Relaxed crystal structures

CsBiCdTe3 (Cmcm), relaxed in HSE06:
{"group": "Cmcm", "cell": {"a": 4.624, "b": 17.126, "c": 11.927}, "sites": [["Cs", "4c", 0, 0.2525, 0.25], ["Bi", "4a", 0, 0, 0], ["Cd", "4c", 0, 0.5381, 0.25], ["Te", "4c", 0, 0.9364, 0.25], ["Te", "8f", 0, 0.3782, 0.547]]}

CsLuCdTe3 (Cmcm), relaxed in HSE06:
{"group": "Cmcm", "cell": {"a": 4.489, "b": 17.243, "c": 11.768}, "sites": [["Cs", "4c", 0, 0.2501, 0.25], ["Lu", "4a", 0, 0, 0], ["Cd", "4c", 0, 0.5382, 0.25], ["Te", "4c", 0, 0.9363, 0.25], ["Te", "8f", 0, 0.3817, 0.5444]]}

CdIn2Te4 (I-4), relaxed in PBE:
{"group": "I-4", "cell": {"a": 6.409, "c": 12.7}, "sites": [["Cd", "2a", 0, 0, 0], ["In", "2b", 0, 0, 0.5], ["In", "2c", 0, 0.5, 0.25], ["Te", "8g", 0.274, 0.2302, 0.1367]]}

CdTe (Fm-3m), relaxed in HSE06:
{"group": "Fm-3m", "cell": {"a": 6.072}, "sites": [["Cd", "4a", 0, 0, 0], ["Te", "4b", 0.5, 0.5, 0.5]]}

NaLuCdTe3 (R3m), relaxed in HSE06:
{"group": "R3m", "cell": {"a": 4.442, "c": 34.239}, "sites": [["Na", "3a", 0, 0, 0.6081], ["Lu", "3a", 0, 0, 0.3829], ["Cd", "3a", 0, 0, 0.846], ["Te", "3a", 0, 0, 0.0003], ["Te", "3a", 0, 0, 0.7637], ["Te", "3a", 0, 0, 0.2142]]}

KCdScTe3 (R3m), relaxed in HSE06:
{"group": "R3m", "cell": {"a": 4.409, "c": 35.924}, "sites": [["K", "3a", 0, 0, 0.5988], ["Sc", "3a", 0, 0, 0.377], ["Cd", "3a", 0, 0, 0.8309], ["Te", "3a", 0, 0, -0.0001], ["Te", "3a", 0, 0, 0.7526], ["Te", "3a", 0, 0, 0.1976]]}

Li2Lu2CdTe5 (P3m1), relaxed in HSE06:
{"group": "P3m1", "cell": {"a": 4.345, "c": 17.942}, "sites": [["Te", "1a", 0, 0, 0], ["Lu", "1b", "1/3", "2/3", 0.0967], ["Te", "1c", "2/3", "1/3", 0.1899], ["Cd", "1c", "2/3", "1/3", 0.3466], ["Te", "1a", 0, 0, 0.4182], ["Li", "1b", "1/3", "2/3", 0.5187], ["Te", "1c", "2/3", "1/3", 0.6134], ["Lu", "1a", 0, 0, 0.71], ["Te", "1b", "1/3", "2/3", 0.8063], ["Li", "1c", "2/3", "1/3", 0.9038]]}

LiLuTe2 (R-3m), relaxed in HSE06:
{"group": "R-3m", "cell": {"a": 4.273, "c": 21.059}, "sites": [["Li", "3a", 0, 0, 0], ["Lu", "3b", 0, 0, 0.5], ["Te", "6c", 0, 0, 0.2503]]}

Li2Y2CdTe5 (P3m1), relaxed in HSE06:
{"group": "P3m1", "cell": {"a": 4.388, "c": 17.994}, "sites": [["Te", "1a", 0, 0, 0], ["Y", "1b", "1/3", "2/3", 0.0986], ["Te", "1c", "2/3", "1/3", 0.1934], ["Cd", "1c", "2/3", "1/3", 0.35], ["Te", "1a", 0, 0, 0.4193], ["Li", "1b", "1/3", "2/3", 0.5211], ["Te", "1c", "2/3", "1/3", 0.6128], ["Y", "1a", 0, 0, 0.7113], ["Te", "1b", "1/3", "2/3", 0.809], ["Li", "1c", "2/3", "1/3", 0.9063]]}

Li2Y2CdTe5 (R3m), relaxed in HSE06:
{"group": "R3m", "cell": {"a": 4.429, "c": 55.144}, "sites": [["Te", "3a", 0, 0, 0], ["Y", "3a", 0, 0, 0.3661], ["Te", "3a", 0, 0, 0.7295], ["Cd", "3a", 0, 0, 0.7818], ["Te", "3a", 0, 0, 0.1344], ["Li", "3a", 0, 0, 0.1828], ["Te", "3a", 0, 0, 0.5405], ["Y", "3a", 0, 0, 0.9067], ["Te", "3a", 0, 0, 0.2707], ["Li", "3a", 0, 0, 0.6395]]}

Li2Y2CdTe5 (R3m), relaxed in HSE06:
{"group": "R3m", "cell": {"a": 4.456, "c": 56.422}, "sites": [["Te", "3a", 0, 0, 0], ["Y", "3a", 0, 0, 0.6991], ["Te", "3a", 0, 0, 0.3945], ["Cd", "3a", 0, 0, 0.4464], ["Te", "3a", 0, 0, 0.131], ["Li", "3a", 0, 0, 0.1791], ["Te", "3a", 0, 0, 0.5349], ["Y", "3a", 0, 0, 0.9006], ["Te", "3a", 0, 0, 0.2628], ["Li", "3a", 0, 0, 0.3109]]}

Ag2Y2CdTe5 (R3m), relaxed in PBE:
{"group": "R3m", "cell": {"a": 4.54, "c": 55.458}, "sites": [["Te", "3a", 0, 0, 0], ["Y", "3a", 0, 0, 0.6986], ["Te", "3a", 0, 0, 0.3944], ["Cd", "3a", 0, 0, 0.4473], ["Te", "3a", 0, 0, 0.1318], ["Ag", "3a", 0, 0, 0.1816], ["Te", "3a", 0, 0, 0.8688], ["Y", "3a", 0, 0, 0.5674], ["Te", "3a", 0, 0, 0.2632], ["Ag", "3a", 0, 0, 0.3131]]}

Y2Cu2CdTe5 (R3m), relaxed in PBE:
{"group": "R3m", "cell": {"a": 4.426, "c": 53.044}, "sites": [["Te", "3a", 0, 0, 0], ["Y", "3a", 0, 0, 0.7019], ["Te", "3a", 0, 0, 0.4001], ["Cd", "3a", 0, 0, 0.4551], ["Te", "3a", 0, 0, 0.1422], ["Cu", "3a", 0, 0, 0.1915], ["Te", "3a", 0, 0, 0.8711], ["Y", "3a", 0, 0, 0.573], ["Te", "3a", 0, 0, 0.2713], ["Cu", "3a", 0, 0, 0.3208]]}

Li2Y2CdTe5 (P3m1), relaxed in HSE06:
{"group": "P3m1", "cell": {"a": 4.425, "c": 18.408}, "sites": [["Te", "1a", 0, 0, 0], ["Y", "1b", "1/3", "2/3", 0.0982], ["Te", "1c", "2/3", "1/3", 0.1884], ["Cd", "1c", "2/3", "1/3", 0.3452], ["Te", "1b", "1/3", "2/3", 0.4032], ["Li", "1b", "1/3", "2/3", 0.5484], ["Te", "1c", "2/3", "1/3", 0.6215], ["Y", "1a", 0, 0, 0.7198], ["Te", "1b", "1/3", "2/3", 0.8121], ["Li", "1c", "2/3", "1/3", 0.9183]]}

YCdSbTe (P3m1), relaxed in PBE:
{"group": "P3m1", "cell": {"a": 4.541, "c": 7.412}, "sites": [["Sb", "1a", 0, 0, 0], ["Y", "1b", "1/3", "2/3", 0.2391], ["Te", "1c", "2/3", "1/3", 0.4607], ["Cd", "1c", "2/3", "1/3", 0.8443]]}

YCdSbTe (P3m1), relaxed in HSE06:
{"group": "P3m1", "cell": {"a": 4.515, "c": 7.377}, "sites": [["Sb", "1a", 0, 0, 0], ["Y", "1b", "1/3", "2/3", 0.2399], ["Te", "1c", "2/3", "1/3", 0.4623], ["Cd", "1c", "2/3", "1/3", 0.8443]]}

ScCdSbTe (P3m1), relaxed in HSE06:
{"group": "P3m1", "cell": {"a": 4.36, "c": 7.289}, "sites": [["Sb", "1a", 0, 0, 0], ["Sc", "1b", "1/3", "2/3", 0.2236], ["Te", "1c", "2/3", "1/3", 0.4345], ["Cd", "1c", "2/3", "1/3", 0.8183]]}

LuCdSbTe (P3m1), relaxed in HSE06:
{"group": "P3m1", "cell": {"a": 4.466, "c": 7.369}, "sites": [["Sb", "1a", 0, 0, 0], ["Lu", "1b", "1/3", "2/3", 0.2353], ["Te", "1c", "2/3", "1/3", 0.4539], ["Cd", "1c", "2/3", "1/3", 0.8359]]}

YCdSbTe (P3m1), relaxed in HSE06:
{"group": "P3m1", "cell": {"a": 4.507, "c": 14.752}, "sites": [["Sb", "1a", 0, 0, 0], ["Y", "1b", "1/3", "2/3", 0.1187], ["Sb", "1c", "2/3", "1/3", 0.2375], ["Y", "1a", 0, 0, 0.3575], ["Te", "1b", "1/3", "2/3", 0.4686], ["Cd", "1b", "1/3", "2/3", 0.6605], ["Te", "1c", "2/3", "1/3", 0.7307], ["Cd", "1c", "2/3", "1/3", 0.9216]]}

YSb (Fm-3m), relaxed in HSE06:
{"group": "Fm-3m", "cell": {"a": 6.192}, "sites": [["Y", "4a", 0, 0, 0], ["Sb", "4b", 0.5, 0.5, 0.5]]}

Tl2Lu2CdTe5 (P3m1), relaxed in PBE:
{"group": "P3m1", "cell": {"a": 4.456, "c": 20.222}, "sites": [["Te", "1a", 0, 0, 0], ["Lu", "1b", "1/3", "2/3", 0.0836], ["Te", "1c", "2/3", "1/3", 0.1642], ["Cd", "1c", "2/3", "1/3", 0.305], ["Te", "1a", 0, 0, 0.365], ["Tl", "1b", "1/3", "2/3", 0.4831], ["Te", "1c", "2/3", "1/3", 0.5994], ["Lu", "1a", 0, 0, 0.6828], ["Te", "1b", "1/3", "2/3", 0.7658], ["Tl", "1c", "2/3", "1/3", 0.8836]]}

Tl2Lu2CdTe5 (P3m1), relaxed in HSE06:
{"group": "P3m1", "cell": {"a": 4.447, "c": 20.103}, "sites": [["Te", "1a", 0, 0, 0], ["Lu", "1b", "1/3", "2/3", 0.0838], ["Te", "1c", "2/3", "1/3", 0.1647], ["Cd", "1c", "2/3", "1/3", 0.3052], ["Te", "1a", 0, 0, 0.364], ["Tl", "1b", "1/3", "2/3", 0.4819], ["Te", "1c", "2/3", "1/3", 0.5984], ["Lu", "1a", 0, 0, 0.682], ["Te", "1b", "1/3", "2/3", 0.7653], ["Tl", "1c", "2/3", "1/3", 0.8831]]}

Tl2CdSc2Te5 (P3m1), relaxed in HSE06:
{"group": "P3m1", "cell": {"a": 4.337, "c": 20.032}, "sites": [["Te", "1a", 0, 0, 0], ["Sc", "1b", "1/3", "2/3", 0.0799], ["Te", "1c", "2/3", "1/3", 0.1575], ["Cd", "1c", "2/3", "1/3", 0.2979], ["Te", "1a", 0, 0, 0.3614], ["Tl", "1b", "1/3", "2/3", 0.4812], ["Te", "1c", "2/3", "1/3", 0.6009], ["Sc", "1a", 0, 0, 0.6806], ["Te", "1b", "1/3", "2/3", 0.7605], ["Tl", "1c", "2/3", "1/3", 0.88]]}
